Relaxed crystal structures

SnSb2O3(TeO3) (C2/m), relaxed in r2SCAN:
{"group": "I2/m", "cell": {"a": 7.909, "b": 7.974, "c": 11.363, "beta": 89.14}, "sites": [["Sn", "4i", 0.489, 0, 0.7594], ["Te", "4i", 0.955, 0, 0.7654], ["Sb", "8j", 0.7262, 0.2297, 0.9921], ["O", "4i", 0.746, 0, 0.6917], ["O", "4i", 0.7411, 0, 0.0574], ["O", "8j", 0.9168, 0.178, 0.8726], ["O", "8j", 0.5427, 0.1979, 0.8795]]}

SnMoO4 (Pnma), relaxed in r2SCAN:
{"group": "Pnma", "cell": {"a": 9.027, "b": 5.96, "c": 7.888}, "sites": [["Sn", "4c", 0.9827, 0.25, 0.3275], ["Mo", "4c", 0.827, 0.25, 0.8616], ["O", "4c", 0.9415, 0.25, 0.041], ["O", "4c", 0.64, 0.25, 0.9216], ["O", "8d", 0.859, 0.0037, 0.7382]]}

Sn3GeMo4O16 (Pm), relaxed in r2SCAN:
{"group": "Pm", "cell": {"a": 9.133, "b": 5.858, "c": 7.876, "beta": 89.54}, "sites": [["Ge", "1a", 0.9867, 0, 0.2875], ["Sn", "1b", 0.5204, 0.5, 0.8381], ["Sn", "1b", 0.0169, 0.5, 0.6504], ["Sn", "1a", 0.4757, 0, 0.1848], ["Mo", "1a", 0.8315, 0, 0.8601], ["Mo", "1b", 0.6738, 0.5, 0.3696], ["Mo", "1b", 0.1671, 0.5, 0.1372], ["Mo", "1a", 0.3236, 0, 0.6496], ["O", "1a", 0.945, 0, 0.0441], ["O", "1b", 0.5662, 0.5, 0.5545], ["O", "1b", 0.0679, 0.5, 0.9509], ["O", "1a", 0.4276, 0, 0.459], ["O", "1a", 0.6481, 0, 0.9196], ["O", "1b", 0.861, 0.5, 0.4193], ["O", "1b", 0.3547, 0.5, 0.093], ["O", "1a", 0.1382, 0, 0.6064], ["O", "2c", 0.8609, 0.2501, 0.7372], ["O", "2c", 0.6365, 0.2519, 0.2468], ["O", "2c", 0.128, 0.2429, 0.2558], ["O", "2c", 0.3625, 0.2495, 0.7713]]}

PbSn3Mo4O16 (Pm), relaxed in r2SCAN:
{"group": "Pm", "cell": {"a": 8.951, "b": 5.979, "c": 7.899, "beta": 89.13}, "sites": [["Pb", "1a", 0.9654, 0, 0.3399], ["Sn", "1b", 0.5178, 0.5, 0.83], ["Sn", "1b", 0.0243, 0.5, 0.6823], ["Sn", "1a", 0.4806, 0, 0.1757], ["Mo", "1a", 0.825, 0, 0.857], ["Mo", "1b", 0.6735, 0.5, 0.3573], ["Mo", "1b", 0.1751, 0.5, 0.1384], ["Mo", "1a", 0.3271, 0, 0.6437], ["O", "1a", 0.9361, 0, 0.0359], ["O", "1b", 0.5574, 0.5, 0.537], ["O", "1b", 0.0582, 0.5, 0.9596], ["O", "1a", 0.4425, 0, 0.4622], ["O", "1a", 0.6355, 0, 0.9166], ["O", "1b", 0.8613, 0.5, 0.4157], ["O", "1b", 0.3657, 0.5, 0.0775], ["O", "1a", 0.1385, 0, 0.5889], ["O", "2c", 0.86, 0.2456, 0.7327], ["O", "2c", 0.6442, 0.2505, 0.2365], ["O", "2c", 0.1431, 0.2585, 0.2628], ["O", "2c", 0.3587, 0.2464, 0.7657]]}

Sn2GeMo3O12 (Pnma), relaxed in r2SCAN:
{"group": "Pnma", "cell": {"a": 9.09, "b": 17.574, "c": 7.863}, "sites": [["Ge", "4c", 0.9877, 0.75, 0.2883], ["Sn", "8d", 0.9822, 0.0841, 0.3387], ["Mo", "4c", 0.825, 0.75, 0.8579], ["Mo", "8d", 0.8304, 0.0851, 0.8644], ["O", "4c", 0.9357, 0.75, 0.0457], ["O", "8d", 0.9381, 0.0822, 0.048], ["O", "4c", 0.6401, 0.75, 0.9071], ["O", "8d", 0.6434, 0.0832, 0.9179], ["O", "8d", 0.868, 0.1714, 0.749], ["O", "8d", 0.8656, 0.0042, 0.7342], ["O", "8d", 0.8582, 0.8338, 0.7364]]}

SnWO4 (Pnma), relaxed in r2SCAN:
{"group": "Pnma", "cell": {"a": 9.098, "b": 5.987, "c": 7.89}, "sites": [["Sn", "4c", 0.9836, 0.25, 0.3296], ["W", "4c", 0.8283, 0.25, 0.8616], ["O", "4c", 0.9417, 0.25, 0.0428], ["O", "4c", 0.6413, 0.25, 0.9214], ["O", "8d", 0.8606, 0.0036, 0.7379]]}

Sn3VMo3SbO16 (Pm), relaxed in r2SCAN:
{"group": "Pm", "cell": {"a": 8.922, "b": 5.885, "c": 7.881, "beta": 90.72}, "sites": [["Sb", "1a", 1.0057, 0, 0.3042], ["Sn", "1b", 0.5072, 0.5, 0.8444], ["Sn", "1b", 0.0246, 0.5, 0.6783], ["Sn", "1a", 0.4789, 0, 0.1746], ["Mo", "1a", 0.8249, 0, 0.8592], ["Mo", "1b", 0.6771, 0.5, 0.3635], ["V", "1b", 0.1721, 0.5, 0.1313], ["Mo", "1a", 0.3242, 0, 0.6308], ["O", "1a", 0.9438, 0, 0.0417], ["O", "1b", 0.5631, 0.5, 0.5409], ["O", "1b", 0.0583, 0.5, 0.9637], ["O", "1a", 0.4456, 0, 0.4586], ["O", "1a", 0.6358, 0, 0.913], ["O", "1b", 0.8672, 0.5, 0.424], ["O", "1b", 0.3513, 0.5, 0.069], ["O", "1a", 0.1354, 0, 0.5582], ["O", "2c", 0.8593, 0.2462, 0.7363], ["O", "2c", 0.6435, 0.2513, 0.2376], ["O", "2c", 0.1458, 0.2492, 0.2518], ["O", "2c", 0.3511, 0.2471, 0.7564]]}

SnMoO4 (Pnma), relaxed in r2SCAN:
{"group": "Pnma", "cell": {"a": 9.481, "b": 6.126, "c": 7.848}, "sites": [["Sn", "4c", 0.2432, 0.25, 0.1835], ["Mo", "4c", 0.0825, 0.25, 0.6373], ["O", "4c", 0.9091, 0.25, 0.5617], ["O", "4c", 0.2009, 0.25, 0.4661], ["O", "8d", 0.115, 1.0068, 0.7577]]}

Sn3VMo3SbO16 (P21/m), relaxed in r2SCAN:
{"group": "P2_1/m", "cell": {"a": 11.843, "b": 5.884, "c": 11.952, "beta": 97.08}, "sites": [["Sb", "2e", 0.1477, 0.25, 0.1476], ["V", "2e", 0.8485, 0.25, 0.0196], ["O", "2e", 0.9927, 0.25, 0.0469], ["O", "2e", 0.789, 0.25, 0.1375], ["O", "4f", 0.8034, 0.0006, 0.9463], ["Sn", "2e", 0.654, 0.25, 0.675], ["Mo", "2e", 0.342, 0.25, 0.5168], ["O", "2e", 0.4902, 0.25, 0.547], ["O", "2e", 0.278, 0.25, 0.6421], ["O", "4f", 0.296, 0.002, 0.4385], ["Sn", "2e", 0.3259, 0.25, 0.8444], ["Mo", "2e", 0.4794, 0.25, 0.1538], ["O", "2e", 0.4528, 0.25, 0.0068], ["O", "2e", 0.3498, 0.25, 0.2121], ["O", "4f", 0.5578, 0.0031, 0.2024], ["Sn", "2e", 0.826, 0.25, 0.3394], ["Mo", "2e", 0.9772, 0.25, 0.6561], ["O", "2e", 0.9441, 0.25, 0.5095], ["O", "2e", 0.8535, 0.25, 0.7234], ["O", "4f", 0.0555, 0.0009, 0.7014]]}

Sn3VMo3SbO16 (Cmm2), relaxed in r2SCAN:
{"group": "Cmm2", "cell": {"a": 6.644, "b": 6.657, "c": 12.6}, "sites": [["Mo", "2a", 0, 0, 0.104], ["Mo", "2a", 0, 0, 0.8601], ["Sn", "2a", 0, 0, 0.3488], ["Sn", "2a", 0, 0, 0.6042], ["Sb", "2b", 0, 0.5, -0.0167], ["V", "2b", 0, 0.5, 0.2268], ["Mo", "2b", 0, 0.5, 0.4728], ["Sn", "2b", 0, 0.5, 0.7284], ["O", "4e", 0, 0.2059, -0.0187], ["O", "4e", 0, 0.2007, 0.2233], ["O", "4e", 0, 0.2009, 0.477], ["O", "4e", 0, 0.1934, 0.7332], ["O", "4d", 0.3032, 0, 0.1029], ["O", "4d", 0.3106, 0, 0.3512], ["O", "4d", 0.3066, 0, 0.601], ["O", "4d", 0.3054, 0, 0.8601]]}

Sn3VMo3SbO16 (Cmm2), relaxed in r2SCAN:
{"group": "Cmm2", "cell": {"a": 6.747, "b": 6.78, "c": 12.089}, "sites": [["Sn", "2a", 0, 0, 0], ["Sn", "2a", 0, 0, 0.266], ["Sn", "2b", 0, 0.5, 0.3951], ["V", "2b", 0, 0.5, 0.874], ["Mo", "2a", 0, 0, 0.5315], ["Mo", "2a", 0, 0, 0.7465], ["Mo", "2b", 0, 0.5, 0.6514], ["Sb", "2b", 0, 0.5, 0.13], ["O", "4d", 0.2866, 0, 0.7632], ["O", "4d", 0.2965, 0, 0.5225], ["O", "4d", 0.3099, 0, 0.0074], ["O", "4d", 0.3098, 0, 0.2581], ["O", "4e", 0, 0.1939, 0.3955], ["O", "4e", 0, 0.1985, 0.1347], ["O", "4e", 0, 0.2027, 0.875], ["O", "4e", 0, 0.2191, 0.6386]]}
